Relaxed structures: P63/mcm Ti5Si3(10-10) on Pm-3m YZn(110)

1 cell of Ti5Si3(10-10) on 2 of YZn(110), with [0001] along [1-10]; the film is strained by −1.6% and −4.5% in the plane and +2.3% along its normal. The learned potential PET-MAD placed the film on the substrate, for up to three pairs of terminations. DFT then relaxed up to 6 Å on each side of the interface, with the rest of the substrate held and the rest of the film rigid, and the same atoms of each slab alone.

The interface (12 Si, 20 Ti, 10 Y and 10 Zn atoms), relaxed in r2SCAN+rVV10:
52
Lattice="0 5.0246 0 -7.1059 0 0 0 0 38.4" pbc="T T F"
Zn -5.332 2.506 7.434
Zn -1.779 2.506 7.434
Y -3.556 5.019 7.379
Y -0.003 5.019 7.379
Zn -5.326 5.024 9.824
Zn -1.773 5.024 9.824
Y -7.102 2.509 9.874
Y -3.549 2.509 9.874
Y -3.553 0 12.366
Y 0 0 12.366
Zn -5.329 2.512 12.366
Zn -1.776 2.512 12.366
Zn -1.703 0.003 14.711
Zn -5.486 0.003 14.837
Y -3.737 2.515 14.832
Y -0.207 2.515 15.193
Y -3.382 0.002 17.094
Y -6.813 0.002 17.559
Zn -5.086 2.514 17.577
Zn -2.168 2.514 18.041
Ti -7.084 2.514 19.667
Ti -1.902 -0.001 19.775
Ti -4.453 1.248 20.003
Ti -4.452 3.779 20.004
Si -6.654 0.001 20.504
Si -2.314 2.511 20.611
Si -5.823 2.514 21.909
Si -3.141 0.003 21.963
Ti -0.922 1.255 22.357
Ti -0.923 3.772 22.355
Ti -5.414 0.001 22.865
Ti -3.575 2.515 22.923
Ti -2.819 0.003 24.519
Ti -6.135 2.512 24.503
Si -1.651 2.516 24.519
Si -0.189 5.024 24.518
Ti -3.549 2.518 26.184
Ti -5.396 5.022 26.185
Ti -0.919 1.258 26.661
Ti -0.921 3.77 26.664
Si -3.096 0.006 27.106
Si -5.851 2.512 27.104
Si -6.663 0.001 28.474
Si -2.285 2.51 28.474
Ti -4.475 1.257 28.931
Ti -4.473 3.768 28.929
Ti -7.096 2.513 29.462
Ti -1.85 5.024 29.463
Ti -6.345 0.002 30.938
Ti -2.607 2.514 30.937
Si -3.75 0.002 31.114
Si -5.196 2.515 31.115

The slab of Pm-3m YZn(110) alone (10 Y and 10 Zn atoms), relaxed in r2SCAN+rVV10:
20
Lattice="0 5.0246 0 -7.1059 0 0 0 0 23.04" pbc="T T F"
Y -3.556 5.019 6.525
Y -0.003 5.019 6.525
Zn -5.332 2.506 6.58
Zn -1.779 2.506 6.58
Y -7.102 2.509 9.021
Y -3.549 2.509 9.021
Zn -5.326 5.024 8.97
Zn -1.773 5.024 8.97
Y -3.553 0 11.512
Y 0 0 11.512
Zn -5.329 2.512 11.512
Zn -1.776 2.512 11.512
Y -3.554 2.515 14.041
Y -0.001 2.515 14.043
Zn -5.33 0.003 14.058
Zn -1.777 0.003 14.058
Y -7.105 0.003 16.509
Y -3.554 0.003 16.508
Zn -5.329 2.515 16.479
Zn -1.779 2.515 16.476

The strained slab of P63/mcm Ti5Si3(10-10) alone (12 Si and 20 Ti atoms), relaxed in r2SCAN+rVV10:
32
Lattice="0 5.0246 0 -7.1059 0 0 0 0 25.6" pbc="T T F"
Ti -7.022 2.514 7.092
Ti -1.933 5.02 7.092
Ti -4.478 1.254 7.444
Ti -4.477 3.767 7.457
Si -6.664 0.003 7.911
Si -2.291 2.506 7.911
Si -3.129 0.003 9.333
Si -5.826 2.507 9.333
Ti -0.924 1.254 9.733
Ti -0.925 3.767 9.728
Ti -3.553 2.513 10.274
Ti -5.402 5.021 10.274
Ti -2.807 0.001 11.895
Ti -6.148 2.508 11.894
Si -1.653 2.514 11.902
Si -0.196 5.02 11.902
Ti -3.554 2.515 13.567
Ti -5.401 5.019 13.568
Ti -0.924 1.255 14.044
Ti -0.926 3.767 14.047
Si -3.101 0.003 14.488
Si -5.856 2.509 14.487
Si -2.29 2.507 15.857
Si -6.668 5.023 15.857
Ti -4.48 1.254 16.314
Ti -4.479 3.765 16.312
Ti -7.101 2.51 16.845
Ti -1.855 5.021 16.846
Ti -2.612 2.511 18.32
Ti -6.35 5.024 18.321
Si -5.201 2.512 18.498
Si -3.755 5.023 18.497

The interface (12 Si, 20 Ti, 10 Y and 10 Zn atoms), relaxed in r2SCAN+rVV10:
52
Lattice="0 5.0246 0 -7.1059 0 0 0 0 38.4" pbc="T T F"
Zn -5.332 2.506 7.341
Zn -1.779 2.506 7.341
Y -3.556 5.019 7.287
Y -0.003 5.019 7.287
Zn -5.326 5.024 9.732
Zn -1.773 5.024 9.732
Y -7.102 2.509 9.782
Y -3.549 2.509 9.782
Y -3.553 0 12.274
Y 0 0 12.274
Zn -5.329 2.512 12.274
Zn -1.776 2.512 12.274
Zn -5.449 0.013 14.691
Y -3.472 2.526 14.722
Zn -1.613 0.018 14.776
Y -7.002 2.511 14.962
Y -3.679 0.017 16.992
Zn -2.027 2.474 17.329
Zn -5.081 2.543 17.578
Y -0.168 4.963 17.611
Si -0.638 2.341 19.427
Si -5.049 4.758 19.462
Ti -2.827 3.555 19.829
Ti -2.801 1.015 19.857
Ti -5.471 2.233 20.338
Ti -0.174 4.804 20.682
Si -3.613 2.275 22.006
Ti -0.991 2.28 22.045
Ti -4.788 4.776 22.049
Si -2.208 4.781 22.048
Ti -5.56 2.273 23.649
Ti -0.308 4.783 23.723
Ti -2.937 1.015 24.192
Ti -2.937 3.528 24.195
Si -0.752 2.271 24.622
Si -5.113 4.786 24.624
Si -4.305 2.268 26.028
Si -1.559 4.785 26.027
Ti -6.485 1.014 26.446
Ti -6.486 3.527 26.442
Ti -2.005 2.27 26.939
Ti -3.858 4.78 26.939
Ti -4.538 2.269 28.565
Si -0.109 2.275 28.616
Si -5.755 4.781 28.616
Ti -1.325 4.782 28.564
Ti -1.992 2.278 30.313
Ti -3.873 4.792 30.314
Ti -6.484 1.018 30.793
Ti -6.489 3.531 30.799
Si -4.325 2.28 31.172
Si -1.544 4.792 31.168

The strained slab of P63/mcm Ti5Si3(10-10) alone (12 Si and 20 Ti atoms), relaxed in r2SCAN+rVV10:
32
Lattice="0 5.0246 0 -7.1059 0 0 0 0 25.6" pbc="T T F"
Si -0.756 2.263 6.938
Si -5.098 4.776 6.938
Ti -2.927 1.006 7.313
Ti -2.928 3.519 7.31
Ti -5.556 2.263 7.848
Ti -0.298 4.775 7.848
Si -3.661 2.264 9.485
Ti -1.003 2.261 9.536
Ti -4.851 4.775 9.537
Si -2.194 4.772 9.485
Ti -5.549 2.263 11.177
Ti -0.305 4.773 11.177
Ti -2.927 1.006 11.65
Ti -2.928 3.518 11.653
Si -0.747 2.261 12.098
Si -5.107 4.777 12.1
Si -4.3 2.259 13.504
Si -1.554 4.776 13.504
Ti -6.48 1.005 13.922
Ti -6.481 3.517 13.918
Ti -2 2.261 14.415
Ti -3.853 4.771 14.415
Ti -4.533 2.26 16.041
Ti -1.32 4.773 16.04
Si -0.104 2.265 16.092
Si -5.75 4.772 16.092
Ti -1.987 2.268 17.79
Ti -3.868 4.782 17.79
Ti -6.479 1.008 18.269
Ti -6.484 3.522 18.275
Si -4.32 2.27 18.648
Si -1.538 4.782 18.644

The interface (12 Si, 20 Ti, 10 Y and 10 Zn atoms), relaxed in r2SCAN+rVV10:
52
Lattice="0 5.0246 0 -7.1059 0 0 0 0 38.4" pbc="T T F"
Y -3.556 5.019 7.424
Y -0.003 5.019 7.424
Zn -5.332 2.506 7.478
Zn -1.779 2.506 7.478
Y -7.102 2.509 9.919
Y -3.549 2.509 9.919
Zn -5.326 5.024 9.869
Zn -1.773 5.024 9.869
Y -3.553 0 12.41
Y 0 0 12.41
Zn -5.329 2.512 12.41
Zn -1.776 2.512 12.41
Y -3.61 2.525 14.84
Zn -5.401 5.022 14.827
Zn -1.7 5.005 14.875
Y -0.014 2.484 15.101
Y -3.481 0.137 17.244
Zn -1.838 2.599 17.4
Y -6.998 4.963 17.597
Zn -5.368 2.489 18.096
Si -3.375 2.258 19.528
Si -1.977 4.633 19.598
Ti -0.745 2.181 19.788
Ti -4.688 4.745 19.852
Ti -5.349 2.196 21.267
Ti -0.09 4.694 21.32
Ti -2.734 0.928 21.768
Ti -2.724 3.443 21.788
Si -0.544 2.177 22.284
Si -4.9 4.697 22.315
Si -4.108 2.19 23.633
Si -1.361 4.713 23.641
Ti -6.28 0.931 24.107
Ti -6.29 3.444 24.104
Ti -1.808 2.196 24.58
Ti -3.649 4.704 24.596
Si -7.013 2.189 26.248
Ti -4.376 2.175 26.249
Si -5.558 4.7 26.248
Ti -1.088 4.71 26.25
Ti -1.808 2.19 27.869
Ti -3.656 4.696 27.868
Ti -6.285 0.931 28.412
Ti -6.286 3.443 28.417
Si -4.092 2.185 28.806
Si -1.374 4.706 28.806
Si -0.552 2.184 30.266
Si -4.911 4.702 30.262
Ti -2.732 0.931 30.629
Ti -2.733 3.442 30.621
Ti -5.31 2.189 31.055
Ti -0.153 4.699 31.054

The strained slab of P63/mcm Ti5Si3(10-10) alone (12 Si and 20 Ti atoms), relaxed in r2SCAN+rVV10:
32
Lattice="0 5.0246 0 -7.1059 0 0 0 0 25.6" pbc="T T F"
Si -3.471 2.107 7.072
Si -2.029 4.783 7.072
Ti -0.867 2.225 7.253
Ti -4.634 4.665 7.253
Ti -5.379 2.182 8.75
Ti -0.121 4.708 8.75
Ti -2.75 3.445 9.229
Ti -2.749 0.933 9.284
Si -0.564 2.199 9.735
Si -4.935 4.693 9.735
Si -4.125 2.2 11.099
Si -1.374 4.688 11.099
Ti -6.303 0.934 11.541
Ti -6.302 3.446 11.546
Ti -1.833 2.185 12.04
Ti -3.665 4.706 12.04
Si -7.03 2.192 13.694
Ti -4.393 2.178 13.695
Si -5.574 4.703 13.693
Ti -1.105 4.713 13.695
Ti -1.825 2.193 15.315
Ti -3.673 4.699 15.313
Ti -6.302 0.934 15.858
Ti -6.303 3.446 15.863
Si -4.109 2.188 16.251
Si -1.391 4.709 16.252
Si -0.569 2.187 17.712
Si -4.928 4.705 17.707
Ti -2.749 0.934 18.075
Ti -2.75 3.445 18.067
Ti -5.327 2.192 18.501
Ti -0.17 4.702 18.499
